Relaxed structures: I4/mcm TlInSe2(211) on Fm-3m MgO(100)

1 cell of TlInSe2(211) on 8 of MgO(100), with [1-1-1] along [01-3]; the film is strained by +0.7% and −0.7% in the plane and +0.2% along its normal. The learned potential PET-MAD placed the film on the substrate, for up to three pairs of terminations. DFT then relaxed up to 6 Å on each side of the interface, with the rest of the substrate held and the rest of the film rigid, and the same atoms of each slab alone.

The strained slab of I4/mcm TlInSe2(211) alone (14 In, 28 Se and 14 Tl atoms), relaxed in r2SCAN+rVV10:
56
Lattice="2.9591 5.9181 0 -8.8772 5.9181 0 0 0 33.6" pbc="T T F"
Tl -5.991 6.961 6.588
Se -0.008 6.396 6.758
Se -4.12 4.488 7.121
Se -4.855 10.383 7.181
In -1.663 4.516 7.318
Se 0.026 2.613 7.816
Tl -2.872 7.945 7.939
In 1.564 4.734 7.984
Tl -2.893 2.044 9.658
In -7.336 5.124 9.671
Se -5.834 7.266 9.863
Se -1.856 5.347 10.335
Se 2.049 5.376 10.503
Se -2.845 9.369 10.973
Tl 0.157 2.626 11.156
In -4.311 5.595 11.188
In -1.279 6.03 12.807
Tl -5.713 8.985 12.811
Se -2.719 2.227 13.049
Se -7.638 6.261 13.541
Se -3.739 6.257 13.68
Se 0.218 4.374 14.173
In 1.738 6.49 14.414
Tl -2.698 9.447 14.412
Tl -2.643 3.995 16.013
In -7.087 6.957 16.009
Se -5.568 9.073 16.251
Se -1.61 7.188 16.744
Se -0.67 1.266 16.882
Se -5.59 5.301 17.375
Tl 0.371 4.456 17.614
In -4.071 7.417 17.616
In -1.059 7.885 19.211
Tl -5.493 10.84 19.215
Se -2.499 4.082 19.453
Se -7.418 8.116 19.945
Se -3.519 8.112 20.084
Se 0.438 6.229 20.577
In -1.002 2.427 20.818
Tl -5.437 5.384 20.816
Tl -2.424 5.849 22.417
In -6.867 8.812 22.413
Se -5.364 10.939 22.644
Se -4.341 3.106 23.118
Se -0.439 3.143 23.278
Se -5.354 7.128 23.73
In -3.84 9.25 23.937
Tl 0.588 6.481 23.974
In -3.857 3.773 25.637
Tl -8.309 6.434 25.673
Se -2.303 5.877 25.781
In -0.618 3.969 26.303
Se -3.36 9.946 26.424
Se 1.837 4.005 26.543
Se -2.295 2.1 26.86
Tl -5.153 7.446 27.081
